Relaxed structures from a DFT study of the B20 CoSi(001) / 7 atomic planes of Ti-terminated rock-salt TiN(111) / B20 CoSi(001) junction

They can include metastable forms and reference structures, such as a clean host or a free molecule. Learned potentials proposed many of the starting structures, and made any amorphous part.

One of the parted halves (50 Co, 36 N, 50 Si and 48 Ti atoms), relaxed in r2SCAN with the first 40 atoms held:
184
Lattice="6.1268 0 0 -3.0634 15.5127 0 0 0 44" pbc="T T F"
Co 4.593 0.258 6.5
Co 1.529 3.361 6.5
Co 4.593 6.463 6.5
Co 1.529 9.566 6.5
Co -1.534 12.669 6.5
Si 3.638 2.454 6.55
Si 0.574 5.556 6.55
Si 3.638 8.659 6.55
Si 0.574 11.761 6.55
Si -2.489 14.864 6.55
Co 2.17 0.901 7.418
Si -0.002 1.873 7.373
Co 5.233 4.003 7.418
Si 3.061 4.975 7.373
Co 2.17 7.106 7.418
Si -0.002 8.078 7.373
Co -0.894 10.209 7.418
Si 3.061 11.18 7.373
Co 2.17 13.311 7.418
Si -0.002 14.283 7.373
Co 3.066 3.1 8.7
Co 0.002 6.203 8.7
Co 3.066 9.305 8.7
Co 0.002 12.408 8.7
Co -3.061 15.511 8.7
Si 4.021 0.905 8.75
Si 0.958 4.007 8.75
Si 4.021 7.11 8.75
Si 0.958 10.213 8.75
Si -2.106 13.315 8.75
Si 1.534 1.486 9.572
Co 5.489 2.458 9.617
Si 4.597 4.589 9.572
Co 2.425 5.56 9.617
Si 1.534 7.691 9.572
Co -0.638 8.663 9.617
Si -1.53 10.794 9.572
Co 2.425 11.765 9.617
Si 1.534 13.896 9.572
Co -0.638 14.868 9.617
Co 4.581 0.245 10.905
Si 3.633 2.449 10.94
Co 1.528 3.363 10.896
Si 0.57 5.56 10.938
Co 4.589 6.472 10.897
Co 1.531 9.583 10.914
Co -1.539 12.667 10.922
Si 3.637 8.682 10.96
Si 0.573 11.773 10.979
Si -2.493 14.844 10.959
Si 0.002 1.864 11.75
Co 2.172 0.892 11.804
Co 5.237 4.001 11.788
Si 3.06 4.979 11.756
Co 2.17 7.115 11.798
Si 0.004 8.091 11.758
Co -0.889 10.226 11.837
Si 3.066 11.195 11.805
Co 2.174 13.299 11.847
Si -0.013 14.271 11.801
Co 0.012 0.008 13.07
Si 4.014 0.902 13.138
Co 3.063 3.117 13.074
Co 0.016 6.217 13.061
Si 4.012 7.111 13.125
Co 3.072 9.342 13.123
Si 0.953 4.02 13.15
Si 0.956 10.241 13.217
Co -0.011 12.421 13.154
Si -2.12 13.314 13.273
Si 1.525 1.506 13.936
Si 4.605 4.584 13.92
Si 1.548 7.701 13.948
Co 5.497 2.462 13.962
Co 2.403 5.56 13.995
Co -0.632 8.648 13.957
Si -1.497 10.811 14.045
Si 1.527 13.887 13.994
Co 2.417 11.77 14.12
Co -0.683 14.893 14.064
Co 4.651 0.241 15.221
Co 4.585 6.387 15.219
Co 1.554 3.373 15.298
Si 3.706 2.503 15.373
Si 3.665 8.617 15.378
Co 1.568 9.541 15.361
Si 0.604 5.512 15.495
Co -1.504 12.643 15.527
Si 0.588 11.708 15.699
Si -2.455 14.858 15.769
Si -0.025 7.847 15.986
Co 2.236 1.05 16.11
Si -0.005 1.768 16.071
Co 5.269 3.974 16.144
Si 3.12 4.903 16.138
Co 2.172 7.052 16.162
Co -0.806 9.984 16.206
Si 3.172 11.033 16.209
Co 2.073 13.295 16.246
Si 0.02 14.468 16.189
Ti 4.792 0.334 18.032
Ti 3.283 3.016 18.056
Ti 4.8 5.602 18.087
Ti 3.296 8.262 18.096
Ti 1.737 0.35 18.239
Ti 0.218 2.998 18.213
Ti 1.76 5.624 18.198
Ti 1.699 10.802 18.217
Ti 3.308 13.317 18.239
Ti 0.263 8.265 18.322
Ti -1.337 10.805 18.294
Ti 0.234 13.269 18.296
N 0.194 1.25 19.317
N 3.289 1.253 19.282
N 1.776 3.863 19.269
N 4.803 3.871 19.284
N 0.207 6.474 19.286
N 3.287 6.482 19.287
N 1.81 9.061 19.335
N -1.329 9.066 19.374
N 0.212 11.606 19.424
N 3.248 11.633 19.424
N -1.302 14.17 19.392
N 1.763 14.19 19.36
Ti 1.755 2.148 20.492
Ti 4.805 2.114 20.463
Ti 0.213 4.732 20.491
Ti 3.294 4.703 20.481
Ti -1.308 7.303 20.503
Ti 1.771 7.319 20.52
Ti -2.852 15.074 20.548
Ti 0.226 15.057 20.536
Ti 0.234 9.893 20.572
Ti 3.266 9.885 20.56
Ti -1.314 12.485 20.613
Ti 1.751 12.465 20.585
N 0.22 2.996 21.726
N 3.283 2.994 21.722
N 1.754 5.58 21.734
N 4.817 5.581 21.73
N 1.749 0.416 21.761
N 4.814 0.419 21.753
N 0.222 8.162 21.777
N 3.287 8.164 21.77
N -1.313 10.75 21.816
N 1.754 10.752 21.816
N 0.217 13.345 21.808
N 3.281 13.346 21.805
Ti 0.221 1.281 22.999
Ti 3.28 1.278 22.987
Ti 1.75 3.862 22.985
Ti 4.818 3.858 22.973
Ti 0.223 6.441 22.999
Ti 3.283 6.439 22.987
Ti -1.313 9.024 23.034
Ti 1.749 9.023 23.039
Ti -1.312 14.208 23.047
Ti 1.749 14.204 23.034
Ti 0.219 11.611 23.06
Ti 3.283 11.613 23.063
N 1.75 2.139 24.199
N 4.815 2.138 24.198
N 0.22 4.711 24.193
N 3.284 4.712 24.191
N -1.311 7.29 24.215
N 1.752 7.289 24.216
N 3.284 9.878 24.25
N -2.845 15.071 24.234
N 0.219 15.072 24.236
N 0.218 9.879 24.253
N -1.312 12.476 24.263
N 1.751 12.476 24.264
Ti 1.749 0.425 25.321
Ti 4.813 0.423 25.316
Ti 0.218 2.995 25.296
Ti 3.283 2.993 25.292
Ti 1.751 5.563 25.3
Ti 4.814 5.562 25.297
Ti 0.219 8.141 25.329
Ti 3.283 8.14 25.328
Ti 0.218 13.345 25.346
Ti 3.282 13.348 25.348
Ti -1.314 10.74 25.353
Ti 1.752 10.739 25.353

One of the parted halves (50 Co, 36 N, 50 Si and 48 Ti atoms, net moment 11.4 μB), relaxed in r2SCAN with the first 40 atoms held:
184
Lattice="6.1268 0 0 -3.0634 15.5127 0 0 0 44" pbc="T T F"
Co 4.593 0.258 6.5
Co 1.529 3.361 6.5
Co 4.593 6.463 6.5
Co 1.529 9.566 6.5
Co -1.534 12.669 6.5
Si 3.638 2.454 6.55
Si 0.574 5.556 6.55
Si 3.638 8.659 6.55
Si 0.574 11.761 6.55
Si -2.489 14.864 6.55
Co 2.17 0.901 7.418
Si -0.002 1.873 7.373
Co 5.233 4.003 7.418
Si 3.061 4.975 7.373
Co 2.17 7.106 7.418
Si -0.002 8.078 7.373
Co -0.894 10.209 7.418
Si 3.061 11.18 7.373
Co 2.17 13.311 7.418
Si -0.002 14.283 7.373
Co 3.066 3.1 8.7
Co 0.002 6.203 8.7
Co 3.066 9.305 8.7
Co 0.002 12.408 8.7
Co -3.061 15.511 8.7
Si 4.021 0.905 8.75
Si 0.958 4.007 8.75
Si 4.021 7.11 8.75
Si 0.958 10.213 8.75
Si -2.106 13.315 8.75
Si 1.534 1.486 9.572
Co 5.489 2.458 9.617
Si 4.597 4.589 9.572
Co 2.425 5.56 9.617
Si 1.534 7.691 9.572
Co -0.638 8.663 9.617
Si -1.53 10.794 9.572
Co 2.425 11.765 9.617
Si 1.534 13.896 9.572
Co -0.638 14.868 9.617
Co 4.58 0.24 10.909
Co 1.533 3.356 10.898
Si 0.574 5.553 10.947
Co 4.59 6.468 10.902
Co 1.535 9.577 10.919
Co -1.532 12.661 10.923
Si 3.636 2.443 10.953
Si 3.642 8.674 10.973
Si 0.579 11.766 10.994
Si -2.49 14.836 10.968
Co 2.17 0.876 11.823
Si 0.004 1.863 11.755
Co 5.242 3.997 11.802
Si 3.064 4.974 11.762
Co 2.175 7.109 11.817
Si 0.005 8.086 11.764
Si 3.069 11.193 11.811
Si -0.008 14.263 11.812
Co -0.892 10.215 11.852
Co 2.185 13.296 11.865
Co 0.016 0.016 13.082
Si 4.013 0.902 13.142
Co 3.067 3.118 13.083
Co 0.024 6.218 13.071
Si 4.018 7.102 13.135
Co 3.079 9.352 13.142
Si 0.96 4.015 13.155
Si 0.955 10.237 13.22
Co -0.006 12.417 13.166
Si -2.111 13.307 13.288
Si 4.611 4.576 13.936
Si 1.535 1.508 13.956
Co 5.502 2.446 13.971
Co 2.407 5.552 14.011
Si 1.554 7.691 13.967
Co -0.629 8.642 13.969
Si 1.531 13.872 14.02
Si -1.484 10.808 14.067
Co 2.425 11.751 14.136
Co -0.686 14.894 14.083
Co 4.662 0.248 15.22
Co 4.599 6.388 15.226
Co 1.564 3.376 15.308
Si 3.709 2.51 15.38
Si 3.679 8.616 15.401
Co 1.582 9.54 15.358
Si 0.618 5.515 15.531
Co -1.487 12.648 15.538
Si 0.604 11.712 15.723
Si -2.441 14.866 15.839
Si -0.019 7.851 16.012
Co 2.248 1.054 16.133
Si -0.001 1.777 16.091
Co 5.281 3.972 16.147
Si 3.14 4.907 16.162
Co 2.184 7.055 16.176
Co -0.791 9.988 16.217
Si 3.192 11.039 16.234
Si 0.042 14.471 16.215
Co 2.096 13.293 16.26
Ti 4.843 0.318 18.054
Ti 3.329 3.007 18.074
Ti 4.85 5.59 18.108
Ti 3.345 8.25 18.118
Ti 0.269 2.989 18.238
Ti 1.808 5.617 18.233
Ti 1.744 10.791 18.249
Ti 1.788 0.339 18.27
Ti 0.311 8.248 18.347
Ti -1.292 10.796 18.312
Ti 0.282 13.264 18.32
Ti 3.359 13.309 18.267
N 0.242 1.241 19.336
N 3.34 1.245 19.304
N 1.826 3.854 19.29
N 4.852 3.86 19.304
N 0.252 6.465 19.31
N 3.337 6.472 19.308
N -1.281 9.054 19.394
N 1.858 9.051 19.356
N 0.256 11.596 19.444
N 3.295 11.621 19.448
N -1.255 14.161 19.419
N 1.813 14.179 19.384
Ti 1.804 2.141 20.512
Ti 4.854 2.106 20.484
Ti 0.262 4.723 20.514
Ti 3.342 4.69 20.5
Ti -1.26 7.289 20.524
Ti 1.817 7.31 20.542
Ti 0.281 9.883 20.594
Ti 3.314 9.873 20.58
Ti -1.267 12.475 20.63
Ti 1.798 12.455 20.606
Ti 0.275 15.047 20.558
Ti -2.805 15.065 20.571
N 3.331 2.985 21.749
N 1.797 0.407 21.788
N 4.862 0.41 21.78
N 0.268 2.985 21.753
N 1.801 5.569 21.763
N 4.864 5.571 21.758
N 0.269 8.152 21.805
N 3.334 8.155 21.797
N -1.266 10.74 21.843
N 1.801 10.742 21.843
N 0.265 13.336 21.835
N 3.328 13.336 21.833
Ti 0.269 1.271 23.023
Ti 3.329 1.27 23.009
Ti 4.865 3.849 22.995
Ti 1.797 3.853 23.01
Ti 0.27 6.432 23.023
Ti 3.33 6.429 23.01
Ti -1.265 9.015 23.058
Ti 1.797 9.014 23.063
Ti 0.266 11.601 23.084
Ti 3.331 11.603 23.086
Ti -1.264 14.198 23.071
Ti 1.797 14.195 23.058
N 1.798 2.128 24.222
N 4.862 2.126 24.218
N 0.267 4.701 24.214
N 3.331 4.701 24.211
N -1.265 7.278 24.238
N 1.8 7.278 24.237
N 0.265 9.868 24.273
N 3.332 9.867 24.271
N -1.266 12.466 24.283
N 1.799 12.466 24.284
N -2.798 15.06 24.254
N 0.266 15.062 24.255
Ti 1.797 0.412 25.348
Ti 4.861 0.41 25.346
Ti 0.263 2.983 25.324
Ti 3.333 2.981 25.322
Ti 1.799 5.55 25.327
Ti 4.86 5.548 25.325
Ti 0.268 8.13 25.356
Ti 3.329 8.129 25.356
Ti -1.265 10.729 25.38
Ti 1.799 10.727 25.38
Ti 0.265 13.333 25.374
Ti 3.329 13.337 25.375

One of the parted halves (50 Co and 50 Si atoms), relaxed in r2SCAN with the first 40 atoms held:
100
Lattice="6.1268 0 0 -3.0634 15.5127 0 0 0 44" pbc="T T F"
Si 3.832 0.704 34.028
Co 2.877 2.899 33.978
Si 0.769 3.806 34.028
Co -0.187 6.002 33.978
Si 3.832 6.909 34.028
Co 2.877 9.104 33.978
Si 0.769 10.011 34.028
Co -0.187 12.207 33.978
Si -2.295 13.114 34.028
Co 2.877 15.309 33.978
Si 1.345 1.285 34.85
Co 5.3 2.256 34.895
Si 4.408 4.387 34.85
Co 2.236 5.359 34.895
Si 1.345 7.49 34.85
Co -0.827 8.462 34.895
Si -1.718 10.592 34.85
Co 2.236 11.564 34.895
Si 1.345 13.695 34.85
Co -0.827 14.667 34.895
Co 4.404 0.057 36.177
Si 3.449 2.252 36.228
Co 1.341 3.16 36.177
Si 0.385 5.355 36.228
Co 4.404 6.262 36.177
Si 3.449 8.458 36.228
Co 1.341 9.365 36.177
Si 0.385 11.56 36.228
Co -1.723 12.467 36.177
Si -2.678 14.663 36.228
Co 1.981 0.7 37.095
Si -0.191 1.671 37.05
Co 5.044 3.802 37.095
Si 2.872 4.774 37.05
Co 1.981 6.905 37.095
Si -0.191 7.876 37.05
Co -1.083 10.007 37.095
Si 2.872 10.979 37.05
Co 1.981 13.11 37.095
Si -0.191 14.081 37.05
Co 4.45 0.05 27.516
Si 3.489 2.163 27.473
Co 1.387 3.153 27.516
Si 0.425 5.265 27.473
Co 4.45 6.255 27.516
Si 3.489 8.368 27.473
Co 1.387 9.358 27.517
Si 0.425 11.47 27.473
Co -1.677 12.46 27.516
Si -2.638 14.573 27.473
Si -0.188 1.649 28.105
Si 2.876 4.751 28.105
Si -0.188 7.854 28.105
Si 2.875 10.956 28.105
Si -0.188 14.059 28.105
Co 1.957 0.662 28.316
Co 5.02 3.765 28.316
Co 1.957 6.867 28.316
Co -1.107 9.97 28.316
Co 1.957 13.072 28.316
Si 3.835 0.695 29.618
Co 2.892 2.891 29.605
Si 0.772 3.797 29.618
Co -0.171 5.994 29.605
Si 3.835 6.9 29.618
Co 2.892 9.096 29.605
Si 0.772 10.003 29.618
Co -0.171 12.199 29.605
Si -2.292 13.105 29.618
Co 2.892 15.302 29.605
Si 1.339 1.29 30.435
Si 4.403 4.393 30.435
Si 1.339 7.495 30.435
Si -1.724 10.598 30.435
Si 1.339 13.701 30.435
Co 5.289 2.25 30.491
Co 2.225 5.352 30.491
Co -0.838 8.455 30.491
Co 2.225 11.557 30.491
Co -0.838 14.66 30.491
Co 4.399 0.058 31.784
Si 3.445 2.25 31.827
Co 1.336 3.161 31.784
Si 0.381 5.352 31.827
Co 4.399 6.263 31.784
Si 3.445 8.455 31.828
Co 1.336 9.366 31.784
Si 0.381 11.557 31.828
Co -1.728 12.469 31.784
Si -2.682 14.66 31.828
Si -0.196 1.674 32.644
Si 2.868 4.776 32.644
Si -0.196 7.879 32.644
Si 2.868 10.981 32.644
Si -0.196 14.084 32.644
Co 1.975 0.701 32.689
Co 5.039 3.803 32.689
Co 1.975 6.906 32.689
Co -1.088 10.009 32.689
Co 1.975 13.111 32.689

One of the parted halves (50 Co and 50 Si atoms, net moment 2.3 μB), relaxed in r2SCAN with the first 40 atoms held:
100
Lattice="6.1268 0 0 -3.0634 15.5127 0 0 0 44" pbc="T T F"
Si 3.832 0.704 34.028
Co 2.877 2.899 33.978
Si 0.769 3.806 34.028
Co -0.187 6.002 33.978
Si 3.832 6.909 34.028
Co 2.877 9.104 33.978
Si 0.769 10.011 34.028
Co -0.187 12.207 33.978
Si -2.295 13.114 34.028
Co 2.877 15.309 33.978
Si 1.345 1.285 34.85
Co 5.3 2.256 34.895
Si 4.408 4.387 34.85
Co 2.236 5.359 34.895
Si 1.345 7.49 34.85
Co -0.827 8.462 34.895
Si -1.718 10.592 34.85
Co 2.236 11.564 34.895
Si 1.345 13.695 34.85
Co -0.827 14.667 34.895
Co 4.404 0.057 36.177
Si 3.449 2.252 36.228
Co 1.341 3.16 36.177
Si 0.385 5.355 36.228
Co 4.404 6.262 36.177
Si 3.449 8.458 36.228
Co 1.341 9.365 36.177
Si 0.385 11.56 36.228
Co -1.723 12.467 36.177
Si -2.678 14.663 36.228
Co 1.981 0.7 37.095
Si -0.191 1.671 37.05
Co 5.044 3.802 37.095
Si 2.872 4.774 37.05
Co 1.981 6.905 37.095
Si -0.191 7.876 37.05
Co -1.083 10.007 37.095
Si 2.872 10.979 37.05
Co 1.981 13.11 37.095
Si -0.191 14.081 37.05
Si 3.484 2.172 27.412
Si 0.42 5.276 27.413
Si 3.48 8.38 27.415
Si 0.431 11.475 27.419
Si -2.643 14.585 27.409
Co 4.451 0.031 27.459
Co 1.387 3.136 27.459
Co 4.449 6.239 27.458
Co 1.382 9.334 27.453
Co -1.676 12.438 27.453
Si -0.193 7.83 28.047
Si 2.87 10.931 28.032
Si -0.193 14.036 28.042
Si -0.19 1.626 28.051
Si 2.872 4.729 28.051
Co 1.983 0.658 28.304
Co 5.045 3.76 28.305
Co 1.982 6.863 28.31
Co -1.092 9.965 28.311
Co 1.988 13.063 28.308
Si 3.843 0.7 29.596
Co 2.9 2.899 29.583
Si 0.779 3.801 29.596
Co -0.165 6.002 29.584
Si 3.842 6.901 29.599
Co 2.894 9.12 29.592
Si 0.772 10.012 29.587
Co -0.167 12.21 29.577
Si -2.285 13.109 29.598
Co 2.901 15.308 29.582
Si 1.346 1.294 30.415
Si 4.41 4.395 30.417
Si 1.342 7.491 30.417
Si -1.715 10.611 30.418
Si 1.346 13.705 30.413
Co 5.285 2.252 30.48
Co 2.22 5.355 30.482
Co -0.85 8.467 30.484
Co 2.216 11.547 30.485
Co -0.842 14.661 30.478
Co 1.344 9.36 31.744
Co 4.406 0.053 31.765
Si 3.449 2.247 31.82
Co 1.342 3.155 31.766
Si 0.384 5.347 31.821
Co 4.403 6.259 31.767
Si 3.452 8.453 31.83
Si 0.384 11.565 31.817
Co -1.722 12.466 31.769
Si -2.678 14.658 31.819
Si -0.188 1.669 32.632
Si 2.875 4.772 32.633
Si -0.188 7.873 32.634
Si 2.881 10.979 32.643
Si -0.189 14.082 32.632
Co 1.983 0.697 32.685
Co 5.045 3.799 32.685
Co 1.981 6.904 32.681
Co -1.065 10.008 32.678
Co 1.98 13.108 32.685
